Relaxed structures from a DFT study of the etch step (*Si)SiBr3 + Br(g) → *Si• + SiBr4(g) (Br• breaking the last Si-Si back bond) on Si(111), with one H on each top Si atom

They can include metastable forms and reference structures, such as a clean host or a free molecule. Learned potentials proposed many of the starting structures, and made any amorphous part.

A slab (Br4H17Si55), relaxed in r2SCAN+rVV10 with the first 27 atoms held:
76
Lattice="11.531 0 0 -5.7655 9.9861 0 0 0 27.5" pbc="T T F"
H 1.922 1.11 6
H 5.765 1.11 6
H 9.609 1.11 6
H 0 4.438 6
H 3.844 4.438 6
H 7.687 4.438 6
H -1.922 7.767 6
H 1.922 7.767 6
H 5.766 7.767 6
Si 1.922 1.11 7.496
Si 5.765 1.11 7.496
Si 9.609 1.11 7.496
Si 0 4.438 7.496
Si 3.844 4.438 7.496
Si 7.687 4.438 7.496
Si -1.922 7.767 7.496
Si 1.922 7.767 7.496
Si 5.766 7.767 7.496
Si 0 0 8.28
Si 3.844 0 8.28
Si 7.687 0 8.28
Si -1.922 3.329 8.28
Si 1.922 3.329 8.28
Si 5.766 3.329 8.28
Si -3.844 6.657 8.28
Si 0 6.657 8.28
Si 3.844 6.657 8.28
Si -0.001 0.006 10.644
Si 3.845 0.007 10.617
Si -1.899 3.315 10.64
Si 1.915 3.333 10.633
Si 5.781 3.329 10.606
Si -3.852 6.672 10.635
Si 0.001 6.651 10.622
Si 3.835 6.662 10.636
Si 1.932 9.976 10.628
Si 3.845 2.233 11.389
Si 7.685 2.216 11.395
Si -1.93 5.548 11.386
Si 1.919 5.547 11.443
Si 5.751 5.533 11.402
Si -3.839 8.902 11.44
Si -0.005 8.873 11.387
Si 0.023 2.209 11.491
Si 3.849 8.876 11.454
Si 3.798 2.186 13.716
Si 7.658 2.205 13.729
Si -1.944 5.544 13.717
Si 5.746 5.498 13.743
Si -0.01 8.862 13.719
Si 1.895 5.556 13.81
Si -3.818 8.885 13.797
Si 3.859 8.874 13.819
Si 0.013 2.218 13.879
Si 5.716 1.089 14.482
Si 7.681 4.42 14.501
Si -1.913 7.746 14.527
Si 5.784 7.712 14.516
Si 1.9 7.79 14.538
Si 9.556 1.121 14.559
Si 3.797 4.392 14.562
Si -0.051 4.462 14.557
Si 1.714 0.962 14.955
H 2.756 1.471 15.891
H 5.723 1.027 15.97
H 9.383 1.176 16.036
H -0.146 4.549 16.04
H 7.747 4.456 15.988
H 5.871 7.566 15.984
H -1.882 7.724 16.02
H 1.799 7.837 16.023
Br 0.52 0.23 16.863
Si 3.821 4.455 16.933
Br 3.9 6.526 17.724
Br 5.573 3.382 17.77
Br 2.014 3.531 17.816

A slab (Br4H17Si55, net moment 1 μB), relaxed in r2SCAN+rVV10 with the first 27 atoms held:
76
Lattice="11.531 0 0 -5.7655 9.9861 0 0 0 27.5" pbc="T T F"
H 1.922 1.11 6
H 5.765 1.11 6
H 9.609 1.11 6
H 0 4.438 6
H 3.844 4.438 6
H 7.687 4.438 6
H -1.922 7.767 6
H 1.922 7.767 6
H 5.766 7.767 6
Si 1.922 1.11 7.496
Si 5.765 1.11 7.496
Si 9.609 1.11 7.496
Si 0 4.438 7.496
Si 3.844 4.438 7.496
Si 7.687 4.438 7.496
Si -1.922 7.767 7.496
Si 1.922 7.767 7.496
Si 5.766 7.767 7.496
Si 0 0 8.28
Si 3.844 0 8.28
Si 7.687 0 8.28
Si -1.922 3.329 8.28
Si 1.922 3.329 8.28
Si 5.766 3.329 8.28
Si -3.844 6.657 8.28
Si 0 6.657 8.28
Si 3.844 6.657 8.28
Si 3.847 0.007 10.627
Si 7.69 0.002 10.633
Si 11.528 0.003 10.627
Si -1.919 3.325 10.626
Si 1.919 3.328 10.633
Si 5.764 3.33 10.641
Si 0.007 6.654 10.622
Si 3.844 6.657 10.636
Si 7.679 6.654 10.622
Si 0 2.219 11.427
Si 3.841 2.224 11.434
Si 7.689 2.221 11.428
Si 1.925 5.543 11.427
Si 5.762 5.546 11.439
Si -1.922 5.551 11.378
Si -3.84 8.876 11.381
Si 0 8.874 11.401
Si 3.846 8.877 11.423
Si -1.922 5.56 13.709
Si -3.833 8.872 13.713
Si -0.001 2.219 13.784
Si 3.831 2.215 13.806
Si 7.701 2.228 13.792
Si 1.906 5.551 13.787
Si 5.774 5.555 13.806
Si -0.002 8.863 13.752
Si 3.847 8.875 13.775
Si 1.912 1.077 14.53
Si 5.773 1.099 14.458
Si -0.032 4.448 14.522
Si 7.718 4.456 14.531
Si -1.929 7.763 14.508
Si 1.921 7.773 14.532
Si 5.79 7.791 14.523
Si 9.614 1.102 14.55
Si 3.835 4.446 14.56
H 1.908 0.981 16.017
H 9.615 1.099 16.045
H -0.118 4.498 16.008
H 7.816 4.504 16.016
H -1.952 7.744 16
H 1.886 7.785 16.018
H 5.869 7.854 16.009
H 5.834 0.276 16.597
Si 3.85 4.409 16.911
Br 5.605 3.259 17.631
Br 2.052 3.432 17.768
Br 3.954 6.433 17.807
Br 0.167 9.525 17.866

A slab (Br4H17Si55, net moment 1 μB), relaxed in r2SCAN+rVV10 with the first 27 atoms held:
76
Lattice="11.531 0 0 -5.7655 9.9861 0 0 0 27.5" pbc="T T F"
H 1.922 1.11 6
H 5.765 1.11 6
H 9.609 1.11 6
H 0 4.438 6
H 3.844 4.438 6
H 7.687 4.438 6
H -1.922 7.767 6
H 1.922 7.767 6
H 5.766 7.767 6
Si 1.922 1.11 7.496
Si 5.765 1.11 7.496
Si 9.609 1.11 7.496
Si 0 4.438 7.496
Si 3.844 4.438 7.496
Si 7.687 4.438 7.496
Si -1.922 7.767 7.496
Si 1.922 7.767 7.496
Si 5.766 7.767 7.496
Si 0 0 8.28
Si 3.844 0 8.28
Si 7.687 0 8.28
Si -1.922 3.329 8.28
Si 1.922 3.329 8.28
Si 5.766 3.329 8.28
Si -3.844 6.657 8.28
Si 0 6.657 8.28
Si 3.844 6.657 8.28
Si 3.844 0.009 10.623
Si 7.692 0.002 10.628
Si 11.527 0.002 10.628
Si 1.923 3.329 10.638
Si 5.765 3.329 10.637
Si 9.61 3.324 10.628
Si 0.008 6.653 10.623
Si 3.844 6.657 10.638
Si 7.68 6.653 10.622
Si 0.001 2.219 11.427
Si 3.844 2.224 11.439
Si 7.688 2.219 11.425
Si -1.921 5.55 11.383
Si 1.927 5.545 11.439
Si 5.762 5.545 11.439
Si -3.841 8.875 11.382
Si -0.001 8.875 11.383
Si 3.845 8.876 11.427
Si -1.92 5.557 13.717
Si -3.834 8.871 13.714
Si -0.007 8.871 13.717
Si 0.001 2.218 13.783
Si 3.844 2.205 13.806
Si 7.69 2.218 13.78
Si 1.911 5.554 13.807
Si 5.778 5.555 13.806
Si 3.845 8.876 13.783
Si 1.915 1.078 14.527
Si 5.776 1.08 14.524
Si 9.611 1.109 14.544
Si -0.029 4.444 14.529
Si 7.718 4.444 14.524
Si -1.921 7.767 14.497
Si 1.902 7.789 14.529
Si 5.79 7.789 14.527
Si 3.846 4.437 14.565
H 1.907 0.975 16.013
H 5.786 0.986 16.012
H 9.609 1.11 16.039
H -0.119 4.487 16.015
H 7.805 4.483 16.012
H -1.922 7.767 15.991
H 1.821 7.845 16.015
H 5.874 7.847 16.013
Si 3.818 4.453 16.922
Br 5.642 3.399 17.716
Br 2.077 3.399 17.772
Br 3.86 6.487 17.774
Br 5.006 3.759 20.567
